Relaxed structures from a DFT study of a regular O atom near the interface of amorphous Al2O3 on amorphous InGaZn4O7

They can include metastable forms and reference structures, such as a clean host or a free molecule. Learned potentials proposed many of the starting structures, and made any amorphous part.

A reaction's end (Al52Ga11HIn11O155Zn44, charge +1), relaxed in r2SCAN:
274
Lattice="11 0 0 0 11 0 0 0 25.5228" pbc="T T T"
Al 3.619 1.357 0.052
Zn 3.58 4.426 0.051
O 8.552 7.747 0.111
O 5.574 4.052 0.168
Zn 0.583 1.365 0.276
Al 10.671 4.575 0.352
Zn 2.209 6.987 0.393
Zn 5.044 8.589 0.372
Zn 10.501 7.902 0.465
Ga 6.607 0.509 0.552
O 7.06 9.764 0.597
In 7.524 5.786 0.672
O 3.181 8.851 0.779
Zn 8.603 2.294 1.42
O 2.98 5.617 1.44
O 5.987 7.208 1.411
O 3.97 1.89 1.697
O 10.404 1.556 1.841
O 6.86 1.376 2.139
O 7.759 3.959 2.08
O 10.844 4.472 2.14
O 0.862 7.609 2.089
In 7.737 8.435 2.129
In 5.702 3.217 2.303
Zn 4.446 6.527 2.401
O 8.63 6.563 2.494
Zn 1.346 5.696 2.594
Zn 2.359 8.919 2.649
Zn 10.737 10.888 2.822
O 9.541 9.351 2.942
O 1.681 10.708 2.963
Ga 3.052 0.97 3.058
Zn 0.324 2.779 3.182
O 4.864 4.892 3.337
In 8.944 4.827 3.639
Zn 10.522 7.72 3.572
O 3.789 7.925 3.623
O 6.946 9.587 3.644
O 2.164 2.455 3.791
O 4.403 10.996 3.821
Zn 6.307 0.634 3.873
O 5.483 2.526 4.398
O 1.954 5.476 4.451
Zn 5.261 8.965 4.455
Ga 8.637 10.019 4.594
O 10.199 3.369 4.715
In 3.421 3.852 4.698
O 10.277 0.166 4.79
Zn 5.736 5.765 4.851
O 0.935 8.391 4.87
O 9.966 6.307 4.996
Zn 2.612 7.311 5.091
O 7.57 5.036 5.28
Zn 0.967 10.32 5.341
O 7.667 0.439 5.356
O 6.352 7.404 5.572
Zn 4.308 0.55 5.7
In 0.382 4.828 5.752
O 8.936 8.633 5.766
Zn 9.44 1.585 5.914
Ga 8.125 6.874 5.916
O 4.656 4.674 6.111
O 2.457 0.264 6.176
In 6.461 3.252 6.191
O 5.058 9.775 6.214
In 10.742 7.939 6.633
O 1.861 3.594 6.653
O 3.28 7.736 6.841
Zn 6.65 10.81 6.921
O 5.414 1.471 7.043
Zn 1.552 1.668 7.037
O 8.215 2.478 7.139
Zn 5.383 8.172 7.263
O 0.595 6.162 7.428
O 0.776 9.54 7.412
Zn 2.873 9.616 7.394
O 10.73 1.497 7.581
O 8.784 6.916 7.724
Zn 4.7 5.126 7.996
O 6.265 4.041 8.22
Zn 2.372 6.798 8.228
O 6.772 9.603 8.421
Zn 9.727 2.877 8.537
Ga 2 3.848 8.521
O 5.621 6.763 8.541
Zn 4.26 1.194 8.582
Zn 0.07 10.86 8.637
Zn 7.017 2.35 8.789
O 2.588 2.131 8.892
Zn 7.316 5.625 8.867
O 3.873 10.309 8.924
Zn 10.264 5.725 8.951
O 3.134 5.136 9.139
In 8.367 8.512 9.181
O 8.811 4.476 9.337
O 0.418 4.013 9.409
O 9.546 10.148 9.686
O 2.353 7.749 9.842
O 5.716 1.391 9.934
O 8.587 2.044 10.066
Zn 5.712 10.228 10.072
O 10.437 7.158 10.245
O 1.183 10.977 10.251
O 7.544 7.066 10.427
Zn 5.538 7.28 10.401
In 2.861 9.615 10.687
Ga 8.581 0.375 10.816
In 2.16 1.705 10.98
Ga 1.082 7.272 11.05
Ga 8.442 3.679 11.101
Zn 3.478 5.112 11.223
O 4.777 8.842 11.246
O 6.619 3.907 11.334
O 7.212 10.327 11.324
Ga 5.43 2.475 11.383
Zn 0.427 4.401 11.371
Zn 10.809 9.995 11.412
O 3.727 3.192 11.533
Zn 8.992 6.941 11.741
O 3.496 0.319 11.813
O 9.624 4.938 11.835
O 4.95 6.138 11.943
O 1.712 5.778 12.04
O 1.204 8.814 12.047
O 9.785 0.42 12.193
O 0.736 2.667 12.161
O 9.411 8.637 12.654
Zn 6.482 5.301 12.761
O 8.459 2.638 12.873
Zn 4.742 7.84 12.977
Zn 7.758 9.577 13.017
O 5.65 1.616 13.117
Ga 10.191 1.986 13.131
Al 4.133 0.533 13.413
O 8.012 6.22 13.606
Zn 0.023 8.572 13.691
Zn 9.677 5.27 13.788
O 3.018 7.526 13.873
Zn 4.309 3.27 14.018
Al 2.01 6.07 14.013
Ga 7.118 2.416 14.104
Zn 1.582 2.68 14.142
O 6.345 8.303 14.105
O 2.72 4.426 14.227
O 0.229 6.653 14.234
O 3.209 1.663 14.295
O 6.187 4.066 14.321
O 4.234 9.979 14.325
O 0.219 1.24 14.411
O 10.513 3.708 14.393
O 7.216 10.621 14.602
O 1.241 9.61 14.843
Al 2.866 8.916 14.932
Al 7.584 7.3 14.963
Al 5.792 9.741 15.239
Al 0.377 10.993 15.551
O 7.792 1.877 15.761
O 9.05 7.817 15.841
Al 8.132 0.171 15.972
Al 5.896 4.755 16.042
O 4.361 5.69 16.002
O 1.841 6.013 16.001
O 9.72 10.418 15.954
O 4.587 3.243 16.14
Al 10.738 3.747 16.112
Al 2.968 4.425 16.136
Al 0.193 6.689 16.061
O 6.866 6.344 16.245
O 1.482 3.255 16.262
O 5.32 0.149 16.552
O 10.094 5.398 16.587
O 3.197 8.417 16.583
O 6.361 8.885 16.693
O 7.376 4.124 16.986
Al 9.74 8.96 16.956
O 0.909 0.521 17.064
Al 4.826 1.777 17.08
O 0.333 8.173 17.079
O 9.843 2.822 17.252
Al 3.501 6.489 17.383
Al 1.607 1.993 17.525
Al 7.95 2.505 17.529
Al 8.504 5.378 17.503
O 7.737 0.005 17.731
Al 6.418 7.451 17.79
Al 1.931 8.65 17.816
O 3.281 1.54 17.937
O 3.074 4.713 17.929
Al 6.076 10.237 17.96
O 6.151 2.302 18.205
O 5.017 6.559 18.429
O 7.774 6.601 18.584
O 2.43 7.196 18.62
O 9.491 9.419 18.668
O 2.206 10.033 18.837
O 1.081 2.917 18.941
O 8.765 1.877 19.128
Al 10.177 3.057 19.099
O 9.141 4.548 19.071
O 5.992 8.821 19.074
Al 3.312 0.343 19.238
O 5.067 0.108 19.339
Al 8.939 0.114 19.268
Al 2.496 4.168 19.474
Al 5.738 3.088 19.706
Al 10.035 8.429 20.006
O 3.945 3.101 20.115
O 6.445 4.682 20.055
O 1.129 5.286 20.061
Al 8.174 5.599 20.13
Al 5.181 5.921 20.064
O 0.75 8.394 20.144
O 10.667 0.261 20.308
Al 2.03 6.947 20.323
O 9.402 6.911 20.442
Al 1.18 10.131 20.421
Al 5.013 8.639 20.536
O 3.56 5.588 20.638
O 7.744 10.75 20.593
Al 6.084 0.34 20.84
O 2.445 0.413 20.791
O 10.499 3.032 20.959
O 3.297 8.351 20.979
O 5.932 2.064 21.148
O 5.839 7.159 21.172
Al 0.553 4.373 21.424
O 9.553 9.118 21.585
Al 10.814 1.452 21.668
O 5.351 9.938 21.675
Al 4.279 2.638 21.849
O 2.17 3.775 22.049
O 8.327 5.59 22.043
O 1.817 6.644 22.14
Al 9.051 7.275 22.146
Al 8.08 9.96 22.182
O 0.963 10.052 22.363
Al 3.271 5.348 22.503
Al 2.375 0.308 22.58
O 3.999 1.131 22.749
Al 2.948 8.075 22.747
O 9.405 1.289 22.836
O 4.71 4.109 22.803
O 7.615 8.184 22.815
O 1.122 1.611 22.93
O 6.848 0.264 22.994
O 10.758 4.83 22.956
Al 5.954 7.277 23.039
O 4.203 6.855 23.164
Al 8.938 4.592 23.342
O 10.402 7.473 23.287
Al 10.645 9.268 23.345
O 7.508 3.403 23.355
Al 5.056 10.566 23.396
H 9.546 0.516 23.45
Al 7.779 1.68 23.543
O 3.268 9.842 23.491
Al 0.808 6.346 23.669
Al 1.678 3.266 23.785
O 8.989 9.991 23.822
Al 6.04 4.313 23.966
O 2.276 5.1 24.091
O 6.605 5.973 24.119
O 5.79 8.863 24.129
O 1.912 7.874 24.225
Al 7.706 8.941 24.614
O 3.086 2.759 24.743
Al 2.097 9.579 25.018
O 5.038 0.405 25.088
O 0.431 3.17 25.117
O 9.053 4.705 25.127
O 0.27 9.541 25.072
O 7.941 1.495 25.263
O 0.321 6.146 25.43
O 2.17 0.341 25.477

A reaction's end (Al52Ga11HIn11O155Zn44, charge +1), relaxed in r2SCAN:
274
Lattice="11 0 0 0 11 0 0 0 25.5228" pbc="T T T"
Al 3.633 1.353 0.053
Zn 3.564 4.402 0.06
O 5.545 3.946 0.179
O 8.544 7.713 0.163
Zn 0.617 1.375 0.289
Al 10.681 4.574 0.366
Zn 2.213 6.983 0.395
Zn 5.026 8.577 0.389
Ga 6.638 0.475 0.526
Zn 10.498 7.891 0.463
O 7.016 9.71 0.59
In 7.536 5.762 0.693
O 3.169 8.838 0.793
Zn 8.63 2.264 1.442
O 2.977 5.608 1.441
O 5.981 7.183 1.415
O 3.972 1.872 1.705
O 10.433 1.543 1.858
O 6.88 1.355 2.103
O 7.773 3.933 2.074
O 0.847 7.605 2.09
In 7.729 8.413 2.146
O 10.852 4.466 2.151
In 5.703 3.192 2.299
Zn 4.444 6.509 2.409
O 8.616 6.543 2.539
Zn 1.346 5.698 2.601
Zn 2.35 8.902 2.662
Zn 10.747 10.875 2.837
O 9.538 9.346 2.936
O 1.687 10.692 2.988
Ga 3.058 0.953 3.062
Zn 0.339 2.772 3.195
O 4.866 4.872 3.338
Zn 10.508 7.707 3.58
O 3.788 7.911 3.627
O 6.945 9.584 3.645
In 8.946 4.801 3.654
O 2.175 2.44 3.802
O 4.413 10.985 3.823
Zn 6.317 0.625 3.86
O 5.522 2.507 4.384
O 1.955 5.469 4.455
Zn 5.26 8.957 4.455
Ga 8.642 10.013 4.594
O 10.207 3.354 4.723
In 3.419 3.847 4.7
O 10.283 0.151 4.798
Zn 5.742 5.749 4.849
O 0.933 8.377 4.871
O 9.97 6.29 5.008
Zn 2.612 7.302 5.099
O 7.572 5.019 5.288
Zn 0.976 10.307 5.346
O 7.675 0.434 5.353
O 6.356 7.39 5.567
Zn 4.313 0.537 5.7
In 0.385 4.821 5.761
O 8.942 8.618 5.752
Zn 9.447 1.573 5.92
Ga 8.129 6.862 5.915
O 4.663 4.655 6.109
O 2.463 0.255 6.18
In 6.47 3.237 6.191
O 5.067 9.765 6.214
In 10.742 7.931 6.639
O 1.867 3.591 6.654
O 3.286 7.731 6.843
Zn 6.657 10.806 6.918
O 5.415 1.465 7.037
Zn 1.563 1.663 7.039
O 8.22 2.463 7.146
Zn 5.392 8.164 7.262
O 0.601 6.157 7.435
O 0.779 9.532 7.413
Zn 2.877 9.609 7.399
O 10.739 1.496 7.58
O 8.79 6.918 7.723
Zn 4.706 5.117 7.994
O 6.272 4.037 8.217
Zn 2.377 6.796 8.231
O 6.778 9.599 8.417
Zn 9.735 2.874 8.539
Ga 2.004 3.848 8.523
O 5.624 6.757 8.539
Zn 4.266 1.196 8.58
Zn 0.076 10.857 8.633
Zn 7.024 2.35 8.794
O 2.593 2.131 8.889
Zn 7.319 5.624 8.866
O 3.878 10.31 8.924
Zn 10.269 5.725 8.957
O 3.14 5.135 9.137
In 8.373 8.514 9.184
O 8.816 4.477 9.333
O 0.422 4.01 9.413
O 9.55 10.153 9.682
O 2.356 7.753 9.842
O 5.718 1.395 9.934
O 8.593 2.049 10.068
Zn 5.715 10.228 10.066
O 10.438 7.167 10.24
O 1.187 10.98 10.247
O 7.545 7.067 10.426
Zn 5.539 7.281 10.398
In 2.865 9.619 10.688
Ga 8.586 0.379 10.814
In 2.161 1.709 10.977
Ga 1.082 7.279 11.049
Ga 8.444 3.686 11.101
Zn 3.477 5.118 11.225
O 4.781 8.845 11.242
O 6.621 3.914 11.332
O 7.217 10.329 11.314
Ga 5.428 2.483 11.379
Zn 0.43 4.404 11.376
Zn 10.811 10.001 11.407
O 3.725 3.197 11.522
Zn 8.994 6.95 11.742
O 3.498 0.325 11.81
O 9.626 4.947 11.83
O 4.95 6.144 11.943
O 1.71 5.785 12.038
O 1.208 8.822 12.044
O 9.788 0.426 12.192
O 0.737 2.668 12.161
O 9.416 8.648 12.647
Zn 6.483 5.309 12.759
O 8.463 2.649 12.871
Zn 4.743 7.848 12.975
Zn 7.757 9.58 13.009
O 5.649 1.628 13.115
Ga 10.192 1.99 13.131
Al 4.131 0.542 13.411
O 8.013 6.233 13.602
Zn 0.027 8.592 13.687
Zn 9.677 5.284 13.784
O 3.018 7.536 13.87
Zn 4.31 3.279 14.026
Al 2.008 6.081 14.012
Ga 7.117 2.43 14.097
Zn 1.58 2.689 14.14
O 6.352 8.325 14.089
O 2.72 4.436 14.221
O 0.225 6.673 14.224
O 3.206 1.672 14.291
O 6.187 4.078 14.32
O 4.234 9.987 14.32
O 0.207 1.253 14.424
O 10.524 3.728 14.386
O 7.22 10.641 14.588
O 1.246 9.627 14.843
Al 2.868 8.924 14.931
Al 7.578 7.312 14.959
Al 5.797 9.76 15.226
Al 0.372 0 15.559
O 7.803 1.897 15.751
O 9.041 7.824 15.848
Al 8.136 0.188 15.956
Al 5.892 4.78 16.04
O 4.345 5.7 16.004
O 1.829 6.023 15.99
Al 0.186 6.715 16.049
O 9.717 10.421 15.962
O 4.588 3.257 16.139
Al 10.751 3.774 16.104
Al 2.964 4.439 16.133
O 6.817 6.375 16.22
O 1.486 3.265 16.255
O 5.324 0.167 16.531
O 10.105 5.42 16.584
O 3.193 8.419 16.584
O 6.355 8.9 16.684
O 7.389 4.159 16.984
Al 9.726 8.964 16.975
O 0.894 0.537 17.075
Al 4.829 1.79 17.077
O 0.326 8.194 17.07
O 9.842 2.875 17.25
Al 3.493 6.499 17.391
Al 1.603 2.008 17.523
Al 7.951 2.533 17.509
Al 8.545 5.377 17.529
O 7.731 0.022 17.709
Al 6.412 7.455 17.775
Al 1.921 8.653 17.807
O 3.276 1.546 17.92
O 3.062 4.729 17.926
Al 6.07 10.241 17.941
O 6.156 2.326 18.194
O 5.008 6.572 18.433
O 7.77 6.602 18.558
O 2.404 7.202 18.625
O 9.474 9.443 18.682
O 2.208 10.027 18.834
O 1.084 2.938 18.934
O 8.771 1.911 19.101
Al 10.185 3.086 19.102
O 9.18 4.604 19.107
O 5.99 8.83 19.071
Al 8.928 0.151 19.207
Al 3.309 0.35 19.22
O 5.064 0.121 19.292
Al 2.5 4.181 19.474
Al 5.742 3.097 19.706
O 3.946 3.107 20.1
O 6.448 4.694 20.056
O 1.123 5.286 20.081
Al 8.164 5.645 20.14
Al 5.178 5.929 20.065
Al 9.983 8.555 20.107
O 0.704 8.403 20.18
O 10.674 0.232 20.283
Al 2.008 6.955 20.331
Al 1.203 10.134 20.409
O 9.242 7.075 20.493
O 7.746 10.804 20.541
O 3.56 5.58 20.637
Al 5.035 8.643 20.552
Al 6.073 0.333 20.786
O 2.458 0.429 20.777
O 10.507 3.015 20.956
O 3.307 8.344 20.978
O 5.914 2.049 21.135
O 5.854 7.156 21.183
Al 0.566 4.338 21.427
Al 10.741 1.417 21.674
O 9.551 9.241 21.75
O 5.319 9.985 21.657
Al 4.262 2.631 21.837
O 2.187 3.746 22.05
O 8.375 5.537 22.04
O 1.826 6.64 22.145
Al 9 7.261 22.223
Al 8.358 10.497 22.197
O 1.02 10.026 22.342
Al 3.279 5.333 22.503
Al 2.372 0.318 22.569
O 9.243 1.077 22.576
Al 2.963 8.073 22.748
O 3.979 1.145 22.767
O 4.718 4.085 22.807
O 1.071 1.593 22.932
O 6.866 0.281 23.045
O 10.79 4.789 22.974
O 7.627 8.018 22.988
Al 5.956 7.219 23.056
O 4.2 6.828 23.159
O 10.426 7.456 23.274
Al 10.721 9.234 23.309
O 7.543 3.37 23.428
Al 8.964 4.568 23.358
Al 5.067 10.569 23.383
O 3.275 9.847 23.503
Al 7.882 1.666 23.557
Al 0.828 6.325 23.669
Al 1.654 3.253 23.78
Al 6.031 4.246 23.996
O 8.953 9.93 24.017
O 2.279 5.086 24.09
O 5.731 8.837 24.122
O 6.561 5.904 24.173
O 1.917 7.875 24.225
Al 7.59 8.796 24.612
H 9.085 10.665 24.644
O 3.046 2.742 24.76
O 0.272 9.548 25.044
Al 2.114 9.58 25.017
O 5.064 0.424 25.079
O 0.415 3.162 25.124
O 9.071 4.71 25.139
O 8.12 1.332 25.266
O 0.333 6.142 25.432
O 2.186 0.327 25.509

A reaction's end (Al52Ga11HIn11O155Zn44, charge +1), relaxed in HSE06:
274
Lattice="11 0 0 0 11 0 0 0 25.5228" pbc="T T T"
Al 3.626 1.354 0.026
Zn 3.595 4.427 0.037
O 8.558 7.755 0.103
O 5.588 4.057 0.156
Zn 0.591 1.374 0.253
Al 10.686 4.585 0.329
Zn 2.209 6.998 0.374
Zn 10.511 7.909 0.439
Zn 5.056 8.595 0.352
Ga 6.615 0.507 0.528
O 7.062 9.763 0.578
In 7.538 5.794 0.664
O 3.185 8.853 0.749
Zn 8.612 2.284 1.407
O 2.992 5.632 1.415
O 5.995 7.213 1.391
O 3.982 1.887 1.671
O 10.421 1.557 1.83
O 6.861 1.373 2.113
O 7.779 3.957 2.071
O 10.867 4.483 2.11
O 0.868 7.613 2.083
In 7.745 8.437 2.106
In 5.731 3.22 2.283
Zn 4.453 6.536 2.384
O 8.598 6.555 2.479
Zn 1.363 5.703 2.574
Zn 2.371 8.933 2.617
Zn 10.75 10.893 2.824
O 9.54 9.354 2.927
O 1.697 10.725 2.92
Ga 3.061 0.984 3.035
Zn 0.331 2.8 3.163
O 4.873 4.892 3.307
In 8.945 4.837 3.63
Zn 10.535 7.741 3.571
O 3.79 7.934 3.611
O 6.951 9.581 3.615
O 4.401 0.037 3.835
O 2.188 2.474 3.773
Zn 6.303 0.658 3.868
O 5.544 2.56 4.367
O 1.968 5.478 4.442
Zn 5.285 8.952 4.444
In 3.439 3.871 4.648
Ga 8.625 10.007 4.572
O 10.21 3.398 4.689
O 10.261 0.157 4.783
Zn 5.755 5.728 4.842
O 0.927 8.394 4.886
O 9.983 6.303 4.973
Zn 2.611 7.333 5.082
O 7.663 0.417 5.35
O 7.588 5.043 5.278
Zn 0.918 10.308 5.393
O 6.334 7.385 5.561
Zn 4.251 0.489 5.721
In 0.395 4.834 5.729
O 8.932 8.61 5.727
Zn 9.412 1.554 5.93
Ga 8.107 6.872 5.901
O 4.647 4.65 6.091
O 2.409 0.242 6.221
In 6.445 3.229 6.193
O 5.071 9.755 6.198
In 10.716 7.908 6.617
O 1.822 3.6 6.675
O 3.247 7.741 6.855
Zn 6.621 10.815 6.914
O 5.369 1.466 7.021
Zn 1.531 1.683 7.055
O 8.184 2.458 7.143
Zn 5.338 8.152 7.246
O 0.565 6.151 7.42
O 0.711 9.507 7.428
Zn 2.797 9.599 7.449
O 10.705 1.477 7.592
O 8.766 6.938 7.71
Zn 4.693 5.128 7.979
O 6.258 4.048 8.198
Zn 2.335 6.791 8.239
O 6.761 9.639 8.44
Zn 9.707 2.861 8.549
Ga 1.98 3.85 8.535
O 5.616 6.763 8.54
Zn 4.242 1.193 8.585
Zn 0.04 10.843 8.657
Zn 7.001 2.373 8.812
O 2.566 2.135 8.908
Zn 7.314 5.628 8.853
O 3.842 10.311 8.933
Zn 10.262 5.716 8.974
O 3.126 5.134 9.125
In 8.329 8.522 9.149
O 8.796 4.471 9.345
O 0.407 4.013 9.431
O 9.514 10.126 9.702
O 2.343 7.759 9.848
O 5.694 1.404 9.938
O 8.571 2.042 10.081
Zn 5.706 10.243 10.095
O 10.463 7.123 10.279
O 1.177 10.965 10.257
O 7.551 7.088 10.414
Zn 5.54 7.278 10.405
In 2.855 9.615 10.699
Ga 8.575 0.372 10.829
In 2.149 1.691 10.987
Ga 8.434 3.673 11.116
Ga 1.102 7.264 11.074
Zn 3.483 5.1 11.24
O 4.767 8.841 11.244
Ga 5.414 2.466 11.402
O 6.616 3.887 11.362
Zn 0.419 4.397 11.399
Zn 10.795 9.969 11.412
O 7.192 10.371 11.364
O 3.714 3.179 11.521
Zn 8.995 6.951 11.735
O 3.48 0.315 11.83
O 9.609 4.926 11.852
O 4.957 6.139 11.948
O 1.721 5.77 12.059
O 1.208 8.81 12.058
O 9.798 0.422 12.18
O 0.737 2.654 12.169
O 9.418 8.641 12.665
Zn 6.478 5.29 12.784
O 8.465 2.625 12.897
Zn 4.737 7.846 12.981
Zn 7.761 9.581 13.03
O 5.635 1.621 13.139
Ga 10.195 1.969 13.134
Al 4.119 0.533 13.427
O 8.007 6.227 13.619
Zn 0.034 8.566 13.706
Zn 9.673 5.274 13.805
O 3.019 7.531 13.893
Al 2.021 6.069 14.04
Ga 7.12 2.408 14.121
Zn 4.31 3.253 14.07
O 6.345 8.313 14.111
Zn 1.572 2.685 14.159
O 2.728 4.426 14.249
O 3.195 1.659 14.305
O 6.189 4.054 14.343
O 0.241 6.654 14.257
O 4.232 9.983 14.343
O 0.202 1.244 14.433
O 10.531 3.721 14.408
O 7.221 10.624 14.621
O 1.243 9.62 14.863
Al 7.574 7.305 14.975
Al 2.863 8.92 14.951
Al 5.796 9.746 15.248
Al 0.376 0.001 15.571
O 7.793 1.872 15.781
O 9.034 7.824 15.855
Al 8.129 0.168 15.995
O 4.36 5.68 16.017
O 1.851 6.012 16.019
O 9.721 10.421 15.972
Al 10.749 3.756 16.123
Al 5.898 4.755 16.057
Al 0.207 6.686 16.078
O 4.593 3.236 16.166
Al 2.972 4.423 16.155
O 6.848 6.348 16.247
O 1.488 3.26 16.28
O 5.329 0.152 16.566
O 10.101 5.405 16.6
O 3.19 8.412 16.596
O 6.353 8.883 16.698
O 7.384 4.131 16.991
Al 9.739 8.959 16.963
O 0.91 0.539 17.077
Al 4.838 1.774 17.107
O 0.33 8.17 17.087
O 9.846 2.846 17.262
Al 3.499 6.486 17.39
Al 1.615 2.001 17.541
Al 7.96 2.515 17.536
Al 8.521 5.368 17.521
O 7.74 10.989 17.745
Al 6.418 7.445 17.788
Al 1.926 8.643 17.827
O 3.079 4.712 17.943
O 3.287 1.536 17.95
Al 6.081 10.23 17.965
O 6.164 2.309 18.219
O 5.014 6.565 18.434
O 7.772 6.592 18.581
O 2.425 7.189 18.623
O 9.502 9.421 18.672
O 2.205 10.03 18.837
O 1.087 2.924 18.952
O 8.78 1.871 19.118
Al 10.183 3.057 19.105
O 9.143 4.547 19.087
O 5.999 8.816 19.075
Al 3.316 0.332 19.239
O 5.072 0.103 19.339
Al 8.945 0.111 19.268
Al 2.505 4.173 19.489
Al 5.745 3.093 19.715
Al 10.044 8.438 20.009
O 3.956 3.106 20.121
O 6.447 4.686 20.059
O 1.136 5.286 20.067
Al 8.173 5.607 20.133
Al 5.184 5.924 20.064
O 0.757 8.397 20.145
O 10.672 0.26 20.305
Al 2.038 6.944 20.324
O 9.389 6.929 20.434
Al 1.182 10.134 20.42
Al 5.025 8.636 20.533
O 3.566 5.586 20.637
O 7.751 10.751 20.591
Al 6.092 0.34 20.837
O 2.449 0.409 20.786
O 10.506 3.026 20.961
O 3.312 8.345 20.97
O 5.937 2.063 21.149
O 5.847 7.158 21.169
Al 0.561 4.366 21.421
O 9.562 9.124 21.586
Al 10.823 1.445 21.665
O 5.362 9.938 21.667
Al 4.286 2.639 21.85
O 2.18 3.776 22.04
O 8.339 5.596 22.036
O 1.831 6.644 22.131
Al 9.056 7.28 22.139
Al 8.085 9.963 22.179
O 0.963 10.067 22.357
Al 3.278 5.348 22.497
Al 2.38 0.312 22.573
O 4.003 1.13 22.741
Al 2.964 8.07 22.734
O 9.41 1.276 22.826
O 4.72 4.107 22.803
O 7.624 8.187 22.806
O 1.131 1.618 22.917
O 10.764 4.834 22.946
O 6.855 0.267 22.981
Al 5.964 7.277 23.03
O 4.215 6.851 23.156
O 7.525 3.408 23.349
Al 8.947 4.603 23.337
O 10.411 7.475 23.271
Al 10.651 9.268 23.329
H 9.534 0.494 23.429
Al 5.062 10.565 23.381
Al 7.789 1.683 23.526
O 3.277 9.84 23.469
Al 0.819 6.348 23.65
Al 1.687 3.273 23.773
O 8.993 9.991 23.814
Al 6.055 4.317 23.959
O 2.284 5.101 24.077
O 6.618 5.974 24.11
O 5.799 8.863 24.109
O 1.92 7.879 24.199
Al 7.711 8.94 24.6
O 3.088 2.762 24.735
O 0.28 9.538 25.05
Al 2.104 9.582 24.987
O 5.045 0.402 25.07
O 0.437 3.178 25.096
O 9.064 4.721 25.117
O 7.945 1.495 25.243
O 2.176 0.344 25.437
O 0.333 6.156 25.41
